Relaxed point defects in KNdTe2 (R-3m)

Each is one defect in a periodic cell, named by the atoms that it adds and removes. Nearby atoms may have rearranged, and its site needn't be the most stable one. Unless it was free, the lattice is the bulk crystal's, which may come from another functional.

K in place of one Te atom (K13Nd12Te23, charge +3), relaxed in r2SCAN:
48
Lattice="-9.2282 2.6639 -8.1908 -2.307 -9.3238 -8.1908 -11.5352 1.332 8.1908" pbc="T T T"
K -11.519 -6.656 -16.331
Nd -11.519 -3.5 -12.612
K -11.632 -6.608 -10.864
Te -7.026 -6.753 -10.47
Te -13.74 -2.747 -10.518
Te -9.37 -2.71 -10.483
K -18.439 -5.297 -8.185
K -4.622 -5.35 -8.17
K -6.951 -1.33 -8.17
K -11.53 -1.324 -8.149
K -14.075 -5.193 -7.968
K -9.039 -5.221 -7.967
Te -14.132 -0.173 -6.009
Te -9.215 -8.017 -5.852
Te -11.55 -3.978 -5.849
Te -6.83 -3.945 -5.786
Te -4.49 -8.05 -5.695
Te -20.877 -4.064 -5.657
Te -16.254 -4.004 -5.738
Te -9.215 0.134 -5.688
Nd -11.967 1.073 -4.45
Nd -6.505 1.102 -4.385
Nd -6.911 -6.653 -4.099
Nd -11.504 -6.647 -4.096
Nd -9.217 -2.665 -4.095
Nd -16.053 -6.669 -3.999
Nd -13.912 -2.744 -4.021
Nd -4.586 -2.647 -3.97
Nd -16.246 1.309 -4.024
Nd -18.506 -2.691 -3.948
Te -11.496 -1.233 -2.384
Te -13.72 2.647 -2.386
Te -13.798 -5.337 -2.257
Te -9.22 -5.331 -2.345
Te -16.168 -1.343 -2.258
Te -6.936 -1.22 -2.317
Te -18.435 2.698 -2.257
Te -2.281 -1.322 -2.237
K -13.733 0.073 -0.163
K -7.046 -4.077 -0.075
K -11.495 -3.996 0.001
K -4.598 -0.006 0.045
K -9.228 -0.261 0.209
Te -13.806 -2.366 2.186
Te -15.897 1.219 2.205
Te -11.506 1.352 2.342
Te -9.284 -2.747 2.449
Nd -11.489 -1.239 4.188

K in place of one Te atom (K13Nd12Te23, charge +2, atomic moments summing to 0.3 μB), loosely relaxed in r2SCAN:
48
Lattice="-9.2282 2.6639 -8.1908 -2.307 -9.3238 -8.1908 -11.5352 1.332 8.1908" pbc="T T T"
Nd -11.554 -3.843 -12.496
Te -7.006 -6.733 -10.516
Te -13.811 -2.762 -10.525
Te -9.345 -2.704 -10.512
K -11.466 -6.49 -8.873
K -18.459 -5.335 -8.235
K -11.567 -1.326 -8.223
K -14.355 -5.106 -8.03
K -8.716 -5.053 -7.999
Te -9.276 -7.981 -5.99
Te -11.551 -4.054 -6.003
Te -4.603 -8.007 -5.895
Te -13.912 -0.041 -5.93
Te -9.226 0.012 -5.895
Te -20.795 -4.016 -5.844
Te -16.27 -3.944 -5.76
Te -6.778 -3.924 -5.76
Nd -6.795 1.238 -4.293
Nd -11.652 1.254 -4.302
Nd -16.12 -6.653 -4.081
Nd -11.528 -6.661 -4.141
Nd -6.922 -6.67 -4.137
Nd -13.858 -2.685 -4.108
Nd -9.23 -2.672 -4.145
Nd -16.173 1.326 -4.108
Nd -18.526 -2.691 -3.988
Nd -4.556 -2.637 -3.995
Te -13.813 -5.325 -2.364
Te -9.228 -5.333 -2.382
Te -11.514 -1.288 -2.4
Te -13.779 2.646 -2.395
Te -18.439 2.681 -2.364
Te -16.138 -1.328 -2.336
Te -6.978 -1.273 -2.349
Te -2.249 -1.305 -2.306
K -13.828 0.002 -0.076
K -13.809 -7.969 -0.044
K -16.125 -3.996 -0.046
K -11.526 -4.004 -0.044
K -6.947 -4.001 -0.04
K -18.438 0.013 -0.041
K -4.627 -0.023 -0.032
K -9.268 -0.491 0.134
Te -11.521 1.345 2.231
Te -13.845 -2.57 2.287
Te -16.065 1.28 2.295
Te -9.243 -2.773 2.415
Nd -11.514 -1.309 4.101

K in place of one Nd atom (K13Nd11Te24, charge -2), relaxed in r2SCAN:
48
Lattice="-9.2282 2.6639 -8.1908 -2.307 -9.3238 -8.1908 -11.5352 1.332 8.1908" pbc="T T T"
Nd -11.532 -3.997 -12.291
Te -11.539 -6.665 -10.508
Te -6.955 -6.655 -10.532
Te -13.799 -2.668 -10.523
Te -9.238 -2.7 -10.532
K -18.478 -5.319 -8.242
K -4.688 -5.312 -8.17
K -6.945 -1.409 -8.172
K -16.06 -1.286 -8.162
K -11.508 -1.258 -8.216
K -9.262 -5.352 -8.14
K -13.816 -5.342 -8.146
Te -11.524 -3.8 -5.951
Te -9.05 -8.083 -5.95
Te -4.576 -8 -5.856
Te -20.755 -3.995 -5.882
Te -16.155 -3.993 -5.888
Te -6.926 -4 -5.851
Te -9.215 0.035 -5.857
Te -13.831 0.005 -5.83
Nd -16.099 -6.65 -4.113
K -11.536 -6.661 -4.099
Nd -6.967 -6.673 -4.083
Nd -18.456 -2.666 -4.101
Nd -13.813 -2.71 -4.098
Nd -9.263 -2.7 -4.082
Nd -4.611 -2.666 -4.098
Nd -11.532 1.331 -4.097
Nd -6.919 1.33 -4.099
Nd -16.174 1.376 -4.098
Te -16.158 -1.339 -2.366
Te -11.533 -1.32 -2.306
Te -6.898 -1.302 -2.331
Te -2.299 -1.33 -2.346
Te -13.832 2.658 -2.309
Te -14.018 -5.239 -2.246
Te -9.04 -5.225 -2.233
Te -18.465 2.464 -2.246
K -13.804 -7.971 -0.058
K -11.536 -4.022 -0.05
K -13.927 -0.049 -0.036
K -9.222 0.024 0.045
K -4.537 -0.018 -0.027
Te -11.719 1.223 2.226
Te -13.86 -2.697 2.325
Te -9.226 -2.676 2.301
Te -16.186 1.33 2.325
Nd -11.499 -1.298 4.077

Nd in place of one Te atom (K12Nd13Te23, charge +1), loosely relaxed in r2SCAN:
48
Lattice="-9.2282 2.6639 -8.1908 -2.307 -9.3238 -8.1908 -11.5352 1.332 8.1908" pbc="T T T"
Nd -11.407 -3.318 -12.627
Nd -12.283 -5.735 -11.32
Te -13.762 -2.828 -10.544
Te -6.925 -6.714 -10.401
Te -9.204 -2.578 -10.426
K -18.436 -5.369 -8.155
K -16.218 -1.486 -8.187
K -11.51 -1.385 -8.158
K -9.156 -5.29 -8.112
K -9.165 2.589 -8.139
K -14.018 -5.247 -7.876
Te -9.232 -8.034 -5.874
Te -4.526 -8.035 -5.867
Te -14.02 -0.181 -5.949
Te -11.527 -4.035 -5.846
Te -6.87 -3.992 -5.848
Te -9.121 -0.059 -5.798
Te -16.293 -4.048 -5.736
Te -21.008 -4.161 -5.425
Nd -11.669 1.017 -4.367
Nd -6.95 -6.657 -4.172
Nd -11.533 -6.718 -4.072
Nd -13.878 -2.754 -4.052
Nd -9.22 -2.747 -4.056
Nd -16.127 1.3 -4.093
Nd -16.106 -6.711 -3.96
Nd -4.58 -2.676 -4.039
Nd -6.748 1.07 -4
Nd -18.481 -2.648 -3.919
Te -13.517 2.716 -2.411
Te -9.204 -5.411 -2.312
Te -11.559 -1.432 -2.35
Te -16.115 -1.321 -2.274
Te -18.355 2.661 -2.282
Te -13.802 -5.383 -2.249
Te -6.922 -1.483 -2.199
Te -2.287 -1.377 -2.229
K -13.767 0.211 -0.16
K -16.095 -3.971 0.032
K -11.51 -3.992 0.022
K -18.402 -0.014 0.025
K -9.288 -0.038 -0.011
K -4.603 -0.059 0.063
Te -13.814 -2.182 2.12
Te -9.234 -2.717 2.376
Te -16.106 1.302 2.384
Te -11.523 1.372 2.375
Nd -11.479 -1.31 4.165

Nd in place of one Te atom (K12Nd13Te23, charge +3), relaxed in r2SCAN:
48
Lattice="-9.2282 2.6639 -8.1908 -2.307 -9.3238 -8.1908 -11.5352 1.332 8.1908" pbc="T T T"
Nd -11.112 -3.167 -12.328
Nd -12.62 -6.111 -12.097
Te -13.704 -2.942 -10.666
Te -6.875 -6.699 -10.363
Te -9.021 -2.455 -10.276
K -16.28 -1.548 -8.281
K -18.405 -5.351 -8.193
K -11.542 -1.324 -8.153
K -9.208 2.57 -8.156
K -9.126 -5.218 -8.105
K -13.959 -5.178 -7.989
Te -4.701 -7.751 -6.28
Te -14.179 -0.272 -6.099
Te -9.265 -8.004 -5.972
Te -6.897 -3.861 -5.86
Te -16.29 -4.07 -5.757
Te -11.507 -3.913 -5.84
Te -21.032 -4.134 -5.381
Te -9.274 0.29 -5.382
Nd -6.948 -6.617 -4.325
Nd -16.19 1.334 -4.214
Nd -11.483 -6.632 -4.136
Nd -4.556 -2.691 -4.079
Nd -12.066 0.421 -4.123
Nd -16.068 -6.703 -3.971
Nd -13.937 -2.861 -4.048
Nd -9.201 -2.729 -3.991
Nd -6.531 1.109 -4.022
Nd -18.424 -2.669 -3.887
Te -13.466 2.703 -2.581
Te -9.167 -5.425 -2.374
Te -13.797 -5.425 -2.262
Te -2.273 -1.406 -2.29
Te -16.071 -1.208 -2.339
Te -18.329 2.731 -2.323
Te -6.867 -1.427 -2.249
Te -11.571 -1.714 -2.081
K -16.041 -3.733 -0.054
K -13.751 0.23 -0.125
K -4.63 -0.136 0.014
K -9.263 -0.229 0.077
K -18.347 0.168 0.104
K -11.522 -4.302 0.154
Te -13.754 -2.256 2.127
Te -16.012 1.307 2.326
Te -11.489 1.416 2.305
Te -9.285 -2.787 2.398
Nd -11.409 -1.15 4.12

Nd in place of one Te atom (K12Nd13Te23, charge +5), loosely relaxed in r2SCAN:
48
Lattice="-9.2282 2.6639 -8.1908 -2.307 -9.3238 -8.1908 -11.5352 1.332 8.1908" pbc="T T T"
Nd -11.469 -3.265 -12.518
Nd -11.653 -6.663 -12.06
Te -13.765 -2.767 -10.538
Te -9.307 -2.649 -10.452
Te -6.934 -6.724 -10.429
K -18.384 -5.354 -8.201
K -11.584 -1.357 -8.177
K -9.096 -5.252 -8.026
K -14.019 -5.227 -8.007
Te -14.249 -0.234 -6.075
Te -9.21 -8.012 -5.871
Te -11.537 -3.966 -5.862
Te -6.85 -3.951 -5.807
Te -4.434 -8.066 -5.656
Te -16.281 -4.031 -5.747
Te -9.201 0.226 -5.593
Te -20.951 -4.113 -5.493
Nd -12.197 0.94 -4.45
Nd -6.277 1.016 -4.259
Nd -11.516 -6.651 -4.128
Nd -6.998 -6.615 -4.094
Nd -13.92 -2.802 -4.054
Nd -9.227 -2.752 -4.073
Nd -16.302 1.336 -4.064
Nd -15.996 -6.677 -3.976
Nd -4.605 -2.658 -3.962
Nd -18.4 -2.632 -3.88
Te -11.506 -1.24 -2.421
Te -13.721 2.656 -2.436
Te -9.254 -5.352 -2.328
Te -16.104 -1.297 -2.258
Te -6.952 -1.266 -2.309
Te -13.768 -5.335 -2.24
Te -2.298 -1.339 -2.222
Te -18.414 2.723 -2.243
K -13.676 0.122 -0.193
K -7.121 -4.133 -0.077
K -16.119 -3.95 0.012
K -11.512 -3.921 -0.019
K -18.419 0.008 0.02
K -4.649 -0.041 0.02
K -9.238 -0.208 0.172
Te -13.796 -2.272 2.174
Te -15.828 1.187 2.201
Te -11.497 1.359 2.336
Te -9.317 -2.762 2.44
Nd -11.461 -1.184 4.208
K -11.509 1.329 8.162

Nd in place of one Te atom (K12Nd13Te23, charge -1), loosely relaxed in r2SCAN:
48
Lattice="-9.2282 2.6639 -8.1908 -2.307 -9.3238 -8.1908 -11.5352 1.332 8.1908" pbc="T T T"
Nd -11.485 -3.453 -12.427
Nd -11.729 -6.242 -11.636
Te -6.834 -6.676 -10.444
Te -13.855 -2.705 -10.448
Te -9.154 -2.563 -10.403
K -18.502 -5.332 -8.159
K -9.167 -5.292 -8.168
K -11.519 -1.317 -8.159
K -9.221 2.643 -8.16
K -13.945 -5.296 -8.073
K -6.91 -1.273 -8.139
Te -14.074 -0.143 -6.003
Te -9.219 -7.989 -5.891
Te -11.523 -3.982 -5.877
Te -6.89 -3.971 -5.875
Te -16.232 -4.056 -5.827
Te -4.545 -8.041 -5.744
Te -20.87 -4.081 -5.631
Te -9.215 0.222 -5.572
Nd -11.924 1.034 -4.174
Nd -16.035 -6.705 -4.052
Nd -11.526 -6.675 -4.12
Nd -6.904 -6.637 -4.11
Nd -4.486 -2.758 -4.081
Nd -13.914 -2.726 -4.086
Nd -9.199 -2.675 -4.078
Nd -6.542 1.117 -4.107
Nd -16.246 1.32 -4.124
Nd -18.496 -2.654 -4.001
Te -13.809 -5.365 -2.28
Te -9.236 -5.353 -2.345
Te -11.567 -1.486 -2.32
Te -6.87 -1.433 -2.274
Te -16.159 -1.309 -2.299
Te -2.289 -1.339 -2.27
Te -18.452 2.69 -2.293
Te -13.883 2.705 -2.34
K -9.22 -0.041 -0.064
K -13.745 0.112 -0.138
K -11.513 -4.087 0.033
K -7.029 -4.106 -0.048
K -16.11 -3.988 0.035
K -4.595 -0.026 0.036
Te -13.767 -2.397 2.083
Te -9.269 -2.712 2.321
Te -15.992 1.222 2.293
Te -11.464 1.354 2.305
Nd -11.552 -1.353 4.11

Nd in place of one Te atom (K12Nd13Te23, charge -3), loosely relaxed in r2SCAN:
48
Lattice="-9.2282 2.6639 -8.1908 -2.307 -9.3238 -8.1908 -11.5352 1.332 8.1908" pbc="T T T"
Nd -11.563 -4.165 -12.389
Nd -11.587 -6.669 -10.451
Te -6.959 -6.671 -10.505
Te -13.836 -2.694 -10.495
Te -9.254 -2.688 -10.505
K -18.429 -5.344 -8.224
K -11.559 -1.375 -8.221
K -13.977 -5.257 -8.058
K -9.1 -5.253 -8.08
Te -4.696 -7.926 -6.058
Te -9.213 -0.102 -6.052
Te -20.687 -3.955 -6.025
Te -9.226 -7.985 -5.856
Te -11.528 -3.998 -5.853
Te -13.802 0.022 -5.89
Te -16.167 -3.975 -5.821
Te -6.888 -3.977 -5.844
Nd -7.074 1.392 -4.198
Nd -11.328 1.458 -4.189
Nd -16.224 -6.652 -4.086
Nd -11.547 -6.67 -4.076
Nd -6.842 -6.684 -4.093
Nd -18.546 -2.713 -4.083
Nd -4.604 -2.659 -4.081
Nd -13.787 -2.594 -4.085
Nd -9.208 -2.585 -4.092
Nd -16.06 1.343 -4.087
Te -9.213 -5.321 -2.359
Te -13.85 -5.32 -2.341
Te -16.141 -1.327 -2.342
Te -11.51 -1.292 -2.319
Te -6.942 -1.313 -2.305
Te -2.311 -1.335 -2.314
Te -18.451 2.651 -2.342
Te -13.795 2.669 -2.317
K -16.149 -3.956 -0.038
K -11.533 -3.968 -0.035
K -6.921 -3.995 -0.016
K -18.427 -0.018 -0.038
K -13.812 0.015 0.001
K -4.661 -0.006 -0.031
K -9.235 -0.141 0.123
Te -13.858 -2.688 2.309
Te -16.175 1.327 2.305
Te -9.218 -2.688 2.364
Te -11.531 1.334 2.358
Nd -11.566 -1.402 4.102
K -11.536 1.334 8.181

Nd in place of one Te atom (K12Nd13Te23, charge +2, atomic moments summing to 0.8 μB), loosely relaxed in r2SCAN:
48
Lattice="-9.2282 2.6639 -8.1908 -2.307 -9.3238 -8.1908 -11.5352 1.332 8.1908" pbc="T T T"
Te -13.649 -5.462 -13.839
Nd -11.267 -3.587 -12.657
Nd -12.826 -5.903 -10.798
Te -13.717 -2.836 -10.546
Te -9.25 -2.621 -10.488
Te -6.925 -6.673 -10.438
K -18.405 -5.371 -8.193
K -11.5 -1.376 -8.18
K -9.14 -5.29 -8.119
K -14.091 -5.115 -7.709
Te -14.083 -0.216 -6.001
Te -9.188 -8.022 -5.865
Te -20.718 -4.056 -5.785
Te -11.513 -3.997 -5.827
Te -6.844 -4.002 -5.839
Te -9.133 -0.048 -5.835
Te -16.274 -3.993 -5.709
Nd -11.731 0.874 -4.457
Nd -11.496 -6.678 -4.097
Nd -6.94 -6.64 -4.139
Nd -9.176 -2.715 -4.068
Nd -16.149 1.297 -4.103
Nd -6.813 1.272 -4.077
Nd -16.13 -6.684 -3.981
Nd -13.889 -2.77 -3.996
Nd -4.568 -2.658 -4.049
Nd -18.466 -2.631 -3.963
Te -13.621 2.648 -2.405
Te -13.791 -5.39 -2.259
Te -9.195 -5.391 -2.327
Te -11.505 -1.374 -2.323
Te -6.905 -1.351 -2.285
Te -2.272 -1.362 -2.262
Te -16.115 -1.308 -2.268
Te -18.383 2.665 -2.308
K -7.022 -4.083 -0.063
K -13.809 0.133 -0.058
K -16.098 -4.013 0.029
K -11.466 -3.999 -0.014
K -18.417 -0.02 0.022
K -4.579 -0.037 0.036
K -20.683 3.93 0.036
K -9.199 -0.097 0.065
Te -13.815 -2.359 2.18
Te -11.517 1.382 2.332
Te -9.237 -2.683 2.377
Te -16.12 1.325 2.385
Nd -11.46 -1.237 4.126

Nd in place of one Te atom (K12Nd13Te23, charge +4, atomic moments summing to 0.6 μB), relaxed in r2SCAN:
48
Lattice="-9.2282 2.6639 -8.1908 -2.307 -9.3238 -8.1908 -11.5352 1.332 8.1908" pbc="T T T"
Nd -11.137 -3.143 -12.405
Nd -12.62 -6.102 -12.079
Te -13.667 -2.974 -10.674
Te -6.869 -6.689 -10.348
Te -9.071 -2.45 -10.327
K -16.298 -1.548 -8.272
K -18.4 -5.363 -8.198
K -11.539 -1.339 -8.165
K -9.177 2.549 -8.155
K -9.131 -5.211 -8.105
K -13.959 -5.166 -7.97
Te -4.641 -7.725 -6.264
Te -14.163 -0.321 -6.094
Te -9.239 -8.014 -5.973
Te -6.892 -3.854 -5.857
Te -16.324 -4.088 -5.757
Te -11.504 -3.914 -5.833
Te -21.051 -4.139 -5.366
Te -9.298 0.336 -5.327
Nd -6.96 -6.594 -4.336
Nd -16.218 1.314 -4.234
Nd -11.477 -6.634 -4.146
Nd -4.561 -2.667 -4.06
Nd -12.103 0.416 -4.13
Nd -16.074 -6.717 -3.96
Nd -13.974 -2.942 -4.049
Nd -9.204 -2.736 -3.987
Nd -6.523 1.115 -3.979
Nd -18.427 -2.663 -3.881
Te -13.409 2.717 -2.584
Te -9.158 -5.429 -2.379
Te -16.063 -1.212 -2.354
Te -2.27 -1.407 -2.276
Te -18.298 2.728 -2.321
Te -13.792 -5.456 -2.245
Te -6.865 -1.433 -2.237
Te -11.611 -1.715 -2.111
K -16.034 -3.716 -0.063
K -13.762 0.255 -0.129
K -4.606 -0.133 0.029
K -11.509 -4.308 0.136
K -9.277 -0.221 0.071
K -18.353 0.141 0.075
Te -13.734 -2.212 2.122
Te -16.031 1.304 2.34
Te -11.492 1.426 2.304
Te -9.297 -2.783 2.394
Nd -11.385 -1.104 4.135

Nd in place of one K atom (K11Nd13Te24, charge +2), loosely relaxed in r2SCAN:
48
Lattice="-9.2282 2.6639 -8.1908 -2.307 -9.3238 -8.1908 -11.5352 1.332 8.1908" pbc="T T T"
Nd -11.533 -3.988 -12.341
Te -11.537 -6.662 -10.607
Te -6.977 -6.642 -10.558
Te -13.846 -2.712 -10.575
Te -9.239 -2.727 -10.561
K -13.821 -5.365 -8.193
K -18.332 -5.326 -8.195
K -9.259 -5.346 -8.192
K -4.656 -5.263 -8.196
K -11.601 -1.443 -8.189
K -6.882 -1.401 -8.192
Te -4.52 -8.052 -6.099
Te -20.856 -4.052 -6.097
Te -9.236 0.111 -6.096
Te -6.893 -3.98 -5.865
Te -9.278 -8.014 -5.805
Te -16.108 -4.019 -5.811
Te -11.579 -4.028 -5.804
Te -13.888 -0.027 -5.829
Nd -11.53 1.334 -4.155
Nd -6.943 -6.647 -4.136
Nd -18.438 -2.655 -4.127
Nd -9.227 -2.691 -4.135
Nd -4.634 -2.675 -4.066
Nd -13.845 -2.639 -4.059
Nd -16.131 1.317 -4.057
Nd -6.912 1.328 -4.15
Nd -16.159 -6.658 -4.043
Nd -11.54 -6.663 -4.039
Te -9.184 -5.303 -2.364
Te -11.493 -1.304 -2.389
Te -6.964 -1.313 -2.383
Te -13.794 2.685 -2.389
Te -16.178 -1.35 -2.329
Te -13.835 -5.442 -2.098
Te -2.216 -1.279 -2.096
Te -18.552 2.724 -2.096
K -6.922 -3.997 -0.003
K -11.472 -3.889 -0.006
K -13.814 0.015 -0.002
K -9.25 0.035 -0.002
K -4.74 -0.004 0.002
Nd -0.001 -0.002 -0.002
Te -13.833 -2.605 2.368
Te -9.228 -2.619 2.38
Te -16.095 1.311 2.366
Te -11.533 1.332 2.413
Nd -11.538 -1.344 4.148

Te in place of one Nd atom (K23Nd22Te47, charge +1), relaxed in r2SCAN:
92
Lattice="-13.8423 2.6639 -8.1908 0 -2.6639 -16.3815 -11.5352 -11.9878 0" pbc="T T T"
Te -13.84 -2.664 -22.253
Te -23.069 -10.656 -22.248
Te -16.142 -6.661 -22.249
Nd -18.46 -13.31 -20.481
Nd -20.764 -9.322 -20.477
Nd -16.158 -9.32 -20.483
Nd -18.454 -5.329 -20.477
Nd -13.843 -5.32 -20.476
Nd -11.546 -1.33 -20.475
Te -20.764 -11.992 -18.707
Te -16.142 -12.001 -18.701
Te -18.451 -7.996 -18.714
Te -13.848 -7.99 -18.716
Te -16.151 -3.995 -18.705
Te -11.528 -3.998 -18.706
Te -6.908 -3.992 -18.696
Te -13.843 0.001 -18.7
K -11.533 -14.64 -16.364
K -23.062 -10.651 -16.395
K -18.453 -10.651 -16.384
K -13.838 -10.648 -16.379
K -9.227 -10.646 -16.374
K -20.757 -6.657 -16.389
K -16.149 -6.667 -16.386
K -11.537 -6.666 -16.387
K -6.926 -6.667 -16.377
K -13.842 -2.679 -16.398
K -9.239 -2.657 -16.39
K -4.602 -2.672 -16.377
Te -13.849 -13.317 -14.057
Te -20.759 -9.319 -14.051
Te -18.452 -5.309 -14.061
Te -9.233 -5.314 -14.062
Te -4.61 -5.324 -14.056
Te -6.934 -1.338 -14.065
Te -16.15 -9.324 -14.046
Te -11.53 -9.323 -14.046
Te -6.924 -9.32 -14.049
Te -13.839 -5.326 -14.049
Te -16.042 -1.268 -13.976
Te -11.647 -1.275 -13.979
Nd -16.143 -11.992 -12.288
Nd -11.533 -11.995 -12.286
Nd -23.056 -7.964 -12.286
Nd -18.452 -7.994 -12.293
Nd -13.834 -7.999 -12.287
Nd -9.219 -7.995 -12.28
Nd -16.163 -4.024 -12.285
Nd -11.511 -4.035 -12.281
Nd -6.915 -4.005 -12.281
Nd -2.294 -3.997 -12.288
Te -13.843 0.001 -12.285
Nd -9.196 -0.005 -12.292
Te -13.841 -2.537 -10.592
Te -11.641 1.271 -10.594
Te -13.849 -10.66 -10.516
Te -9.232 -10.65 -10.513
Te -18.477 -10.647 -10.512
Te -20.766 -6.678 -10.511
Te -6.913 -6.659 -10.516
Te -16.142 -6.647 -10.509
Te -11.541 -6.65 -10.5
Te -18.46 -2.667 -10.517
Te -9.227 -2.662 -10.521
Te -4.612 -2.663 -10.521
K -20.781 -9.333 -8.18
K -16.159 -9.325 -8.188
K -11.54 -9.337 -8.196
K -18.46 -5.329 -8.184
K -13.835 -5.312 -8.183
K -9.216 -5.329 -8.19
K -4.597 -5.316 -8.204
K -16.156 -1.335 -8.178
K -11.523 -1.331 -8.174
K -6.92 -1.331 -8.19
K -2.318 -1.33 -8.202
Te -18.464 -7.991 -5.866
Te -13.835 -8.001 -5.879
Te -9.235 -8.004 -5.872
Te -11.528 -3.995 -5.865
Te -6.9 -4.003 -5.868
Te -9.228 0.003 -5.859
Te -4.613 -0.002 -5.857
Te -11.537 -12.112 -5.79
Nd -13.864 -10.618 -4.098
Nd -11.542 -6.652 -4.092
Nd -6.924 -6.657 -4.088
Nd -9.234 -2.659 -4.093
Nd -4.647 -2.658 -4.086
Te -2.198 -1.388 -2.399
Te -11.536 -9.325 -2.331
Te -9.227 -5.328 -2.336
